Relaxed structures from a DFT study of VAl3 (I4/mmm)

They can include metastable forms and reference structures, such as a clean host or a free molecule. Learned potentials proposed many of the starting structures, and made any amorphous part.

A crystal (3 Al and 1 V atoms), relaxed in rev-vdW-DF2:
4
Lattice="-3.7554 0 0 0 3.7554 0 1.8777 -1.8777 -4.147" pbc="T T T"
Al -1.878 0 -2.074
Al 0 1.878 -2.074
V 0 0 0
Al -1.878 1.878 0
